Relaxed crystal structures

GdCu3S3 (P-31m), relaxed in PBE:
{"group": "P-31m", "cell": {"a": 6.714, "c": 6.441}, "sites": [["Gd", "2c", "1/3", "2/3", 0], ["S", "6k", 0.3305, 0, 0.2548], ["Cu", "6k", 0.3403, 0, 0.6305]]}

GdBS3 (Pna21), relaxed in PBE:
{"group": "Pna2_1", "cell": {"a": 7.292, "b": 6.161, "c": 8.803}, "sites": [["Gd", "4a", 0.3789, 0.0548, 0], ["B", "4a", 0.1433, 0.1019, 0.3318], ["S", "4a", -0.0066, 0.1234, 0.4945], ["S", "4a", 0.1744, 0.3284, 0.1998], ["S", "4a", 0.2923, 0.8661, 0.3034]]}

Cs3GdS6 (R32), relaxed in PBE:
{"group": "R32", "cell": {"a": 8.77, "c": 18.405}, "sites": [["Gd", "3a", 0, 0, 0], ["Cs", "3b", 0, 0, 0.5], ["Cs", "6c", 0, 0, 0.2619], ["S", "18f", 0.3098, 0.0503, -0.054]]}

Cs5GdS4 (P42/nmc), relaxed in PBE:
{"group": "P4_2/nmc", "origin": 1, "cell": {"a": 11.418, "c": 8.327}, "sites": [["Gd", "2a", 0, 0, 0], ["Cs", "2b", 0, 0, 0.5], ["Cs", "8f", 0.2585, 0.2585, 0], ["S", "8g", 0, 0.1883, 0.1882]]}
